Relaxed structures from a DFT study of interstitial H near the interface of pseudomorphic Al0.25Ga0.75As on GaAs(001)

They can include metastable forms and reference structures, such as a clean host or a free molecule. Learned potentials proposed many of the starting structures, and made any amorphous part.

A periodic cell (Al12As96Ga84H, net moment 1 μB), relaxed in HSE06:
193
Lattice="11.3359 0 0 0 11.3359 0 0 0 34.0223" pbc="T T T"
As 1.423 1.403 0.709
As 7.088 1.407 0.7
As 4.261 4.247 0.701
As 9.928 4.249 0.702
As 1.419 7.075 0.7
As 7.088 7.074 0.704
As 4.262 9.915 0.701
As 9.93 9.915 0.701
Ga 0.005 2.828 2.119
Ga 5.674 2.828 2.119
Ga 2.84 5.662 2.118
Ga 8.508 5.662 2.121
Ga 0.006 8.496 2.119
Ga 5.674 8.496 2.119
Ga 2.843 11.327 2.123
Ga 8.508 11.33 2.118
As 4.255 1.414 3.535
As 9.921 1.414 3.534
As 1.42 4.248 3.534
As 7.087 4.248 3.535
As 4.253 7.082 3.534
As 9.922 7.082 3.535
As 1.42 9.915 3.535
As 7.088 9.916 3.534
Ga 2.836 2.832 4.949
Ga 8.504 2.832 4.949
Ga 0.002 5.666 4.949
Ga 5.67 5.666 4.949
Ga 2.836 8.499 4.95
Ga 8.504 8.5 4.949
Ga 0.002 11.334 4.949
Ga 5.671 11.334 4.949
As 1.416 1.418 6.364
As 7.083 1.418 6.364
As 4.25 4.252 6.364
As 9.918 4.252 6.364
As 1.415 7.086 6.364
As 7.084 7.086 6.364
As 4.25 9.92 6.364
As 9.918 9.92 6.364
Ga 2.832 0.002 7.78
Ga 8.499 0.002 7.778
Ga 5.666 2.836 7.779
Ga 11.333 2.836 7.779
Ga 2.832 5.67 7.778
Ga 8.5 5.67 7.78
Ga 5.666 8.504 7.779
Ga 11.334 8.504 7.779
As 4.246 1.423 9.195
As 9.912 1.423 9.193
As 1.411 4.258 9.193
As 7.08 4.256 9.195
As 4.245 7.09 9.194
As 9.914 7.09 9.195
As 1.411 9.924 9.195
As 7.08 9.925 9.194
Ga 5.662 0.006 10.61
Ga 11.327 0.007 10.607
Ga 2.827 2.843 10.607
Ga 8.495 2.839 10.61
Ga 5.661 5.674 10.608
Ga 11.331 5.674 10.61
Ga 2.828 8.508 10.61
Ga 8.496 8.509 10.609
As 1.403 1.431 12.018
As 7.076 1.425 12.027
As 4.241 4.261 12.025
As 9.91 4.26 12.024
As 1.409 7.094 12.027
As 7.075 7.095 12.022
As 4.242 9.928 12.024
As 9.909 9.929 12.025
Ga 2.818 0.015 13.427
Ga 8.492 0.009 13.443
Ga 5.657 2.844 13.439
Ga 11.325 2.845 13.442
Ga 2.825 5.678 13.443
Ga 8.491 5.679 13.435
Ga 5.659 8.511 13.44
Ga 11.326 8.513 13.44
As 4.227 1.431 14.847
As 1.404 9.941 14.847
As 9.906 1.43 14.859
As 1.404 4.263 14.859
As 7.073 4.266 14.851
As 4.241 7.098 14.858
As 9.903 7.098 14.851
As 7.072 9.928 14.858
Ga 5.638 0.01 16.256
Ga 11.323 0.013 16.273
Ga 2.821 2.847 16.275
Ga 8.485 2.85 16.27
Ga 5.66 5.68 16.272
Ga 11.319 5.685 16.267
Ga 2.824 8.532 16.26
Ga 8.49 8.511 16.275
As 1.403 1.428 17.693
As 7.04 1.436 17.663
As 4.239 4.268 17.687
As 9.902 4.27 17.685
As 1.395 7.127 17.664
As 7.071 7.097 17.695
As 4.239 9.933 17.695
As 9.903 9.934 17.688
Ga 2.82 0.013 19.112
Ga 8.446 0.014 19.064
Ga 5.647 2.845 19.11
Ga 11.318 2.852 19.099
Ga 2.822 5.723 19.063
Ga 8.489 5.681 19.111
Ga 5.656 8.514 19.116
Ga 11.324 8.522 19.111
As 4.238 1.423 20.542
As 9.848 1.433 20.468
As 1.404 4.322 20.466
As 7.067 4.261 20.529
As 4.236 7.096 20.53
As 9.908 7.102 20.529
As 1.413 9.929 20.543
As 7.074 9.934 20.531
Al 11.237 0.002 21.857
Ga 8.486 2.845 21.947
Ga 2.835 2.936 21.868
Al 5.655 5.675 21.945
Al 11.326 5.682 21.937
Al 5.665 0.006 21.96
Ga 2.829 8.503 21.972
Ga 8.496 8.515 21.956
As 1.093 1.733 23.055
As 7.087 1.411 23.373
As 4.254 4.251 23.375
As 9.877 4.302 23.357
As 1.413 7.073 23.373
As 7.085 7.075 23.363
As 4.318 9.862 23.38
As 9.93 9.926 23.375
H 2.098 0.738 24.009
Ga 5.678 2.824 24.796
Ga 11.255 2.918 24.805
Ga 2.839 5.665 24.798
Ga 8.484 5.687 24.792
Ga 0.013 8.495 24.797
Ga 5.705 8.464 24.805
Ga 8.506 11.331 24.797
Ga 3.051 11.131 25.009
As 9.934 1.405 26.215
As 1.43 4.237 26.217
As 7.095 4.241 26.218
As 4.264 7.067 26.225
As 9.929 7.077 26.217
As 7.103 9.905 26.224
As 4.331 1.416 26.292
As 1.43 9.846 26.286
Ga 8.513 2.819 27.642
Al 5.679 5.649 27.635
Al 0.013 5.656 27.63
Ga 8.521 8.491 27.645
Al 0.021 11.326 27.636
Ga 2.843 2.815 27.652
Ga 2.85 8.444 27.689
Al 5.722 11.318 27.676
As 9.934 4.244 29.05
As 1.424 1.399 29.062
As 7.12 1.401 29.084
As 4.266 4.241 29.058
As 1.42 7.038 29.085
As 7.092 7.069 29.051
As 4.272 9.905 29.062
As 9.941 9.914 29.056
Ga 0.009 2.826 30.475
Ga 5.682 2.821 30.477
Ga 2.848 5.638 30.495
Ga 8.512 5.657 30.471
Ga 0.012 8.489 30.477
Ga 5.683 8.487 30.48
Ga 2.85 11.32 30.477
Ga 8.534 11.322 30.494
As 4.262 1.405 31.895
As 9.94 1.41 31.907
As 1.425 4.231 31.907
As 7.095 4.243 31.893
As 4.263 7.072 31.898
As 9.927 7.074 31.894
As 1.428 9.908 31.895
As 7.099 9.907 31.898
Ga 2.844 2.817 33.32
Ga 8.511 2.827 33.314
Al 0.007 5.659 33.306
Al 5.679 5.658 33.308
Ga 2.845 8.491 33.313
Ga 8.511 8.49 33.316
Al 0.016 11.325 33.311
Al 5.679 11.325 33.305

A periodic cell (Al12As96Ga84H, net moment 1 μB), relaxed in HSE06:
193
Lattice="11.3359 0 0 0 11.3359 0 0 0 34.0223" pbc="T T T"
As 1.417 1.418 0.693
As 7.085 1.417 0.692
As 4.258 4.258 0.692
As 9.926 4.259 0.692
As 1.417 7.085 0.692
As 7.085 7.085 0.693
As 4.258 9.927 0.692
As 9.925 9.926 0.692
Ga 2.838 0.004 2.112
Ga 8.505 0.003 2.111
Ga 0.004 2.838 2.111
Ga 5.672 2.837 2.111
Ga 2.837 5.671 2.111
Ga 8.506 5.671 2.111
Ga 0.003 8.505 2.111
Ga 5.671 8.506 2.111
As 4.255 1.419 3.529
As 9.923 1.419 3.528
As 1.421 4.254 3.528
As 7.089 4.254 3.528
As 4.255 7.087 3.528
As 9.923 7.087 3.529
As 1.421 9.922 3.528
As 7.089 9.922 3.528
Ga 0.004 0.002 4.945
Ga 5.673 0.002 4.945
Ga 2.838 2.836 4.945
Ga 8.506 2.836 4.945
Ga 0.004 5.67 4.945
Ga 5.672 5.67 4.945
Ga 2.838 8.504 4.945
Ga 8.506 8.504 4.945
As 1.422 1.418 6.362
As 7.09 1.418 6.362
As 4.256 4.253 6.362
As 9.924 4.252 6.362
As 1.422 7.086 6.362
As 7.09 7.086 6.362
As 4.256 9.92 6.362
As 9.924 9.92 6.362
Ga 2.839 0.001 7.778
Ga 8.507 0.001 7.779
Ga 0.005 2.835 7.779
Ga 5.673 2.835 7.778
Ga 2.839 5.669 7.779
Ga 8.507 5.669 7.778
Ga 0.005 8.503 7.778
Ga 5.673 8.503 7.779
As 4.257 1.417 9.195
As 9.925 1.417 9.196
As 1.423 4.251 9.196
As 7.091 4.251 9.195
As 4.257 7.085 9.196
As 9.925 7.085 9.195
As 1.423 9.919 9.195
As 7.091 9.919 9.196
Ga 5.674 0 10.612
Ga 2.84 2.834 10.612
Ga 8.508 2.834 10.612
Ga 0.006 5.668 10.612
Ga 5.674 5.667 10.612
Ga 2.839 8.502 10.612
Ga 8.508 8.501 10.612
Ga 0.007 11.334 10.612
As 1.425 1.415 12.029
As 7.091 1.416 12.029
As 4.258 4.25 12.029
As 9.925 4.25 12.029
As 1.423 7.084 12.029
As 7.092 7.083 12.029
As 4.257 9.918 12.029
As 9.926 9.917 12.029
Ga 2.843 -0.001 13.448
Ga 8.51 -0.001 13.445
Ga 0.006 2.831 13.444
Ga 5.675 2.833 13.447
Ga 2.841 5.667 13.445
Ga 8.508 5.666 13.447
Ga 0.006 8.499 13.447
Ga 5.674 8.501 13.445
As 4.261 1.415 14.867
As 9.925 1.416 14.863
As 1.425 4.246 14.859
As 7.093 4.248 14.865
As 4.258 7.083 14.862
As 9.926 7.08 14.866
As 1.423 9.918 14.862
As 7.093 9.916 14.86
Ga 2.842 2.834 16.28
Ga 8.51 2.832 16.284
Ga 0.006 5.656 16.278
Ga 5.675 5.666 16.279
Ga 2.84 8.5 16.278
Ga 8.506 8.499 16.28
Ga 0.006 11.334 16.278
Ga 5.684 11.334 16.281
As 1.42 1.419 17.694
As 7.101 1.411 17.705
As 4.261 4.25 17.698
As 9.928 4.243 17.705
As 1.424 7.074 17.688
As 7.091 7.081 17.698
As 4.264 9.916 17.69
As 9.922 9.92 17.694
Ga 2.845 0.001 19.096
Ga 8.525 0.003 19.132
Ga 0.002 2.819 19.128
Ga 5.68 2.833 19.113
Ga 2.845 5.67 19.113
Ga 8.509 5.663 19.116
Ga 5.672 8.498 19.113
Ga 11.334 8.488 19.093
As 4.258 1.414 20.528
As 7.099 4.242 20.539
As 1.419 4.257 20.53
As 4.259 7.083 20.539
As 9.921 7.085 20.535
As 1.427 9.903 20.489
As 7.085 9.92 20.531
As 9.959 1.388 20.573
Al 5.675 0.002 21.948
Ga 2.862 2.859 21.932
Al 0.007 5.675 21.95
Al 5.677 5.663 21.944
Ga 2.832 8.515 21.947
Ga 8.486 8.493 21.95
Ga 8.521 2.822 21.956
Al 0.059 11.269 22.002
H 1.26 10.526 23.185
As 7.078 1.422 23.369
As 1.431 1.477 23.391
As 4.261 4.265 23.376
As 9.92 4.267 23.368
As 1.411 7.097 23.365
As 7.075 7.079 23.374
As 4.256 9.933 23.366
As 9.879 9.914 23.376
Ga 2.844 0.01 24.799
Ga 8.483 0.007 24.796
Ga 5.672 2.841 24.795
Ga 11.312 2.868 24.819
Ga 2.829 5.683 24.785
Ga 8.503 5.678 24.795
Ga 5.665 8.51 24.787
Ga 11.329 8.52 24.782
As 4.262 1.427 26.223
As 9.912 1.419 26.215
As 1.425 4.265 26.22
As 7.088 4.259 26.213
As 4.249 7.093 26.21
As 9.924 7.091 26.213
As 1.415 9.929 26.211
As 7.079 9.92 26.219
Al 0.002 0.007 27.625
Al 5.671 0.005 27.632
Ga 2.84 2.841 27.638
Ga 8.5 2.84 27.637
Al 0 5.678 27.629
Al 5.668 5.676 27.621
Ga 2.832 8.511 27.631
Ga 8.505 8.505 27.633
As 1.414 1.42 29.044
As 7.083 1.418 29.05
As 4.259 4.264 29.046
As 9.925 4.26 29.046
As 1.415 7.089 29.047
As 7.081 7.086 29.044
As 4.254 9.928 29.046
As 9.924 9.929 29.044
Ga 2.834 0.006 30.465
Ga 8.506 0.005 30.466
Ga 0.002 2.84 30.465
Ga 5.67 2.841 30.466
Ga 2.836 5.676 30.465
Ga 8.503 5.673 30.464
Ga 0.001 8.509 30.465
Ga 5.669 8.507 30.464
As 4.253 1.422 31.884
As 9.923 1.422 31.885
As 1.42 4.257 31.884
As 7.088 4.256 31.885
As 4.254 7.09 31.885
As 9.921 7.09 31.883
As 1.419 9.925 31.885
As 7.087 9.923 31.884
Al 0.003 0.005 33.297
Al 5.67 0.005 33.294
Ga 2.837 2.839 33.303
Ga 8.505 2.838 33.303
Al 0.002 5.673 33.294
Al 5.671 5.673 33.296
Ga 2.837 8.507 33.303
Ga 8.504 8.506 33.303

A periodic cell (Al12As96Ga84H, charge -1), relaxed in HSE06:
193
Lattice="11.3359 0 0 0 11.3359 0 0 0 34.0223" pbc="T T T"
As 1.41 1.42 0.695
As 7.077 1.419 0.693
As 4.25 4.259 0.695
As 9.918 4.26 0.693
As 1.409 7.087 0.694
As 7.077 7.087 0.695
As 4.25 9.928 0.694
As 9.917 9.927 0.695
Ga 2.83 0.005 2.111
Ga 8.497 0.005 2.111
Ga 5.664 2.838 2.111
Ga 11.332 2.84 2.111
Ga 2.83 5.673 2.111
Ga 8.498 5.673 2.111
Ga 5.664 8.507 2.111
Ga 11.332 8.506 2.111
As 4.249 1.42 3.531
As 9.917 1.42 3.53
As 1.415 4.254 3.531
As 7.083 4.254 3.531
As 4.249 7.088 3.53
As 9.917 7.087 3.531
As 1.415 9.922 3.531
As 7.082 9.922 3.531
Ga 5.667 0.002 4.948
Ga 11.334 0.003 4.947
Ga 2.832 2.837 4.948
Ga 8.5 2.836 4.948
Ga 5.666 5.671 4.947
Ga 11.334 5.67 4.948
Ga 2.832 8.504 4.947
Ga 8.5 8.504 4.948
As 1.417 1.418 6.365
As 7.085 1.417 6.366
As 4.251 4.252 6.365
As 9.919 4.251 6.366
As 1.417 7.085 6.365
As 7.085 7.086 6.365
As 4.251 9.919 6.365
As 9.919 9.92 6.365
Ga 2.835 0.001 7.783
Ga 8.503 0 7.785
Ga 0.001 2.833 7.785
Ga 5.668 2.834 7.784
Ga 2.835 5.668 7.785
Ga 8.502 5.668 7.784
Ga 0 8.502 7.783
Ga 5.668 8.502 7.785
As 4.253 1.416 9.2
As 9.922 1.414 9.202
As 1.419 4.249 9.2
As 7.087 4.249 9.199
As 4.253 7.083 9.201
As 9.921 7.083 9.2
As 1.42 9.917 9.197
As 7.087 9.917 9.2
Ga 2.837 2.832 10.621
Ga 8.504 2.832 10.621
Ga 0.002 5.666 10.621
Ga 5.672 5.665 10.621
Ga 2.836 8.501 10.62
Ga 8.505 8.5 10.621
Ga 0.006 11.331 10.621
Ga 5.671 11.335 10.621
As 1.424 1.411 12.035
As 7.089 1.414 12.035
As 4.256 4.246 12.035
As 9.922 4.248 12.035
As 1.42 7.082 12.034
As 7.09 7.08 12.035
As 4.254 9.916 12.034
As 9.926 9.913 12.035
Ga 0.002 2.825 13.454
Ga 5.673 2.829 13.461
Ga 2.838 5.665 13.454
Ga 8.507 5.664 13.461
Ga 0.003 8.493 13.462
Ga 5.671 8.498 13.454
Ga 2.843 11.334 13.462
Ga 8.512 11.334 13.454
As 4.264 1.411 14.879
As 9.922 1.415 14.873
As 1.424 4.24 14.859
As 7.092 4.245 14.873
As 4.257 7.08 14.867
As 9.926 7.072 14.879
As 1.421 9.916 14.867
As 7.096 9.912 14.859
Ga 2.837 2.832 16.294
Ga 8.506 2.83 16.306
Ga 0.005 5.637 16.295
Ga 5.674 5.663 16.294
Ga 2.838 8.499 16.288
Ga 8.505 8.499 16.294
Ga 0.005 11.331 16.295
Ga 5.7 11.331 16.295
As 1.41 1.428 17.7
As 7.11 1.404 17.727
As 4.259 4.246 17.706
As 9.932 4.226 17.727
As 1.424 7.063 17.684
As 7.09 7.078 17.706
As 4.274 9.913 17.684
As 9.909 9.926 17.7
Ga 2.852 0.007 19.079
Ga 5.678 2.827 19.129
Ga 2.847 5.671 19.128
Ga 8.51 5.658 19.129
Ga 5.665 8.49 19.128
Ga 11.33 8.485 19.079
Ga 8.568 0.038 19.188
Ga 11.298 2.769 19.188
As 1.45 9.886 20.422
As 4.241 1.419 20.539
As 7.114 4.222 20.548
As 1.408 4.257 20.521
As 9.917 7.095 20.539
As 7.079 9.928 20.521
As 4.26 7.077 20.556
As 10.059 1.278 20.686
Ga 8.564 2.772 21.93
Al 5.684 5.652 21.943
Al 5.668 0.001 21.951
Ga 2.838 2.877 21.951
Al 0 5.669 21.951
Ga 2.798 8.539 21.953
Ga 8.46 8.498 21.951
Al 0.321 11.016 22.27
H 1.308 10.03 23.242
As 7.064 1.438 23.366
As 1.424 1.535 23.401
As 4.26 4.275 23.376
As 9.898 4.273 23.366
As 1.401 7.088 23.363
As 7.062 7.077 23.376
As 4.249 9.936 23.363
As 9.802 9.912 23.401
Ga 2.781 0.012 24.743
Ga 11.324 8.554 24.744
Ga 8.442 0.019 24.803
Ga 5.65 2.839 24.797
Ga 11.317 2.895 24.803
Ga 2.817 5.682 24.78
Ga 8.497 5.686 24.796
Ga 5.655 8.519 24.78
As 4.238 1.407 26.209
As 9.908 1.429 26.202
As 1.414 4.278 26.235
As 7.075 4.261 26.212
As 4.237 7.099 26.208
As 9.929 7.098 26.209
As 1.401 9.936 26.213
As 7.059 9.923 26.235
Al 5.649 0.015 27.631
Al 11.325 0.012 27.616
Ga 2.837 2.835 27.62
Ga 8.495 2.842 27.623
Al 5.657 5.68 27.614
Al 11.322 5.687 27.631
Ga 2.816 8.521 27.622
Ga 8.501 8.5 27.62
As 1.404 1.425 29.043
As 7.075 1.423 29.048
As 4.247 4.266 29.043
As 9.914 4.261 29.048
As 7.071 7.09 29.043
As 9.912 9.933 29.042
As 1.405 7.096 29.051
As 4.24 9.931 29.051
Ga 2.82 0.01 30.46
Ga 8.495 0.008 30.46
Ga 5.661 2.845 30.458
Ga 11.329 2.842 30.46
Ga 2.826 5.678 30.458
Ga 8.492 5.676 30.458
Ga 5.659 8.51 30.458
Ga 11.327 8.517 30.46
As 4.244 1.425 31.883
As 9.914 1.423 31.887
As 1.411 4.26 31.885
As 7.078 4.259 31.887
As 4.245 7.091 31.886
As 9.912 7.093 31.883
As 1.408 9.929 31.89
As 7.077 9.926 31.885
Al 5.661 0.008 33.291
Al 11.329 0.008 33.297
Ga 2.828 2.841 33.298
Ga 8.496 2.84 33.299
Al 5.662 5.675 33.294
Al 11.329 5.676 33.291
Ga 2.828 8.509 33.299
Ga 8.495 8.508 33.298

A periodic cell (Al12As96Ga84H, net moment 1 μB), relaxed in HSE06:
193
Lattice="11.3359 0 0 0 11.3359 0 0 0 34.0223" pbc="T T T"
As 1.409 1.421 0.697
As 7.076 1.42 0.695
As 4.249 4.261 0.696
As 9.917 4.261 0.695
As 1.407 7.088 0.695
As 7.076 7.088 0.696
As 4.249 9.929 0.695
As 9.915 9.928 0.697
Ga 2.829 0.006 2.114
Ga 8.496 0.006 2.113
Ga 5.663 2.839 2.113
Ga 11.331 2.841 2.113
Ga 2.829 5.674 2.113
Ga 8.497 5.673 2.113
Ga 5.663 8.508 2.113
Ga 11.331 8.507 2.114
As 4.249 1.42 3.531
As 9.917 1.42 3.53
As 1.415 4.255 3.531
As 7.083 4.254 3.531
As 4.249 7.088 3.53
As 9.917 7.088 3.531
As 1.414 9.922 3.531
As 7.082 9.922 3.531
Ga 5.667 0.002 4.947
Ga 11.334 0.003 4.946
Ga 2.832 2.837 4.946
Ga 8.501 2.836 4.946
Ga 5.666 5.671 4.946
Ga 11.334 5.67 4.947
Ga 2.832 8.504 4.946
Ga 8.5 8.505 4.946
As 1.418 1.417 6.363
As 7.087 1.416 6.364
As 4.252 4.251 6.363
As 9.92 4.25 6.364
As 1.418 7.084 6.363
As 7.086 7.085 6.363
As 4.252 9.918 6.363
As 9.92 9.919 6.363
Ga 2.836 -0.001 7.779
Ga 8.504 -0.001 7.781
Ga 0.002 2.832 7.781
Ga 5.669 2.833 7.779
Ga 2.836 5.667 7.78
Ga 8.504 5.667 7.779
Ga 0.001 8.501 7.779
Ga 5.67 8.501 7.78
As 4.255 1.414 9.196
As 9.925 1.412 9.199
As 1.421 4.247 9.197
As 7.089 4.247 9.195
As 4.255 7.082 9.197
As 9.923 7.082 9.196
As 1.422 9.915 9.194
As 7.089 9.915 9.197
Ga 2.839 2.829 10.614
Ga 8.506 2.83 10.613
Ga 0.004 5.664 10.614
Ga 5.674 5.663 10.613
Ga 2.838 8.499 10.613
Ga 8.507 8.498 10.614
Ga 0.008 11.329 10.615
Ga 5.673 11.332 10.614
As 1.427 1.408 12.03
As 7.092 1.411 12.029
As 4.259 4.244 12.03
As 9.925 4.245 12.029
As 1.423 7.08 12.029
As 7.093 7.077 12.03
As 4.257 9.914 12.028
As 9.928 9.91 12.03
Ga 0.006 2.823 13.446
Ga 2.842 5.663 13.445
Ga 5.674 8.495 13.445
Ga 8.514 11.331 13.446
Ga 5.676 2.827 13.452
Ga 8.51 5.66 13.452
Ga 0.006 8.49 13.454
Ga 2.847 11.331 13.454
As 4.268 1.409 14.872
As 9.924 1.412 14.865
As 1.428 4.239 14.852
As 7.094 4.242 14.867
As 4.26 7.076 14.861
As 9.928 7.069 14.872
As 1.423 9.913 14.861
As 7.098 9.909 14.852
Ga 2.843 2.832 16.284
Ga 8.51 2.826 16.299
Ga 0.009 5.633 16.288
Ga 5.677 5.659 16.289
Ga 2.841 8.495 16.28
Ga 8.505 8.493 16.284
Ga 0.008 11.329 16.287
Ga 5.703 11.328 16.288
As 1.414 1.429 17.689
As 7.112 1.405 17.721
As 4.262 4.245 17.7
As 9.932 4.225 17.721
As 1.427 7.06 17.676
As 7.092 7.075 17.7
As 4.277 9.909 17.676
As 9.908 9.923 17.689
Ga 2.86 0.011 19.072
Ga 5.681 2.825 19.13
Ga 2.849 5.67 19.127
Ga 8.512 5.656 19.13
Ga 5.667 8.487 19.127
Ga 11.325 8.477 19.072
Ga 8.567 0.026 19.183
Ga 11.31 2.769 19.184
As 1.447 9.889 20.4
As 4.242 1.42 20.536
As 7.114 4.223 20.545
As 1.41 4.258 20.518
As 9.916 7.094 20.536
As 7.078 9.926 20.518
As 4.253 7.083 20.551
As 10.047 1.29 20.671
Al 5.669 0.002 21.952
Ga 8.56 2.777 21.956
Ga 2.84 2.875 21.952
Al -0.001 5.668 21.952
Al 5.68 5.657 21.953
Ga 2.788 8.549 21.97
Ga 8.461 8.497 21.952
Al 0.35 10.986 22.299
H 1.333 10.004 23.242
As 7.06 1.438 23.37
As 1.423 1.537 23.4
As 4.254 4.276 23.375
As 9.898 4.277 23.369
As 1.394 7.091 23.364
As 7.061 7.082 23.375
As 4.246 9.942 23.363
As 9.8 9.913 23.4
Ga 2.789 0.021 24.764
Ga 8.444 0.021 24.815
Ga 5.648 2.844 24.808
Ga 11.316 2.893 24.815
Ga 2.816 5.684 24.791
Ga 8.492 5.689 24.807
Ga 5.652 8.521 24.791
Ga 11.315 8.547 24.765
As 4.237 1.417 26.217
As 9.904 1.432 26.206
As 1.411 4.282 26.236
As 7.072 4.264 26.215
As 4.233 7.104 26.21
As 9.919 7.099 26.217
As 1.397 9.939 26.212
As 7.055 9.926 26.236
Al 5.648 0.017 27.641
Al 11.323 0.014 27.626
Ga 2.833 2.841 27.635
Ga 8.492 2.845 27.636
Al 5.653 5.684 27.624
Al 11.32 5.689 27.641
Ga 2.814 8.523 27.633
Ga 8.495 8.504 27.635
As 1.4 1.428 29.046
As 4.244 4.27 29.048
As 7.067 7.093 29.048
As 9.909 9.937 29.046
As 7.073 1.426 29.052
As 9.911 4.264 29.052
As 1.402 7.1 29.054
As 4.237 9.935 29.054
Ga 2.817 0.013 30.468
Ga 8.492 0.011 30.469
Ga 5.659 2.848 30.466
Ga 11.326 2.845 30.469
Ga 2.824 5.681 30.468
Ga 8.489 5.678 30.466
Ga 5.655 8.513 30.468
Ga 11.324 8.519 30.468
As 4.242 1.427 31.886
As 9.912 1.425 31.89
As 1.408 4.262 31.888
As 7.076 4.261 31.89
As 4.242 7.094 31.89
As 9.909 7.095 31.886
As 1.406 9.931 31.892
As 7.075 9.928 31.888
Al 5.659 0.01 33.297
Al 11.327 0.01 33.302
Ga 2.826 2.843 33.304
Ga 8.494 2.842 33.305
Al 5.66 5.677 33.3
Al 11.327 5.678 33.297
Ga 2.825 8.511 33.305
Ga 8.493 8.51 33.304
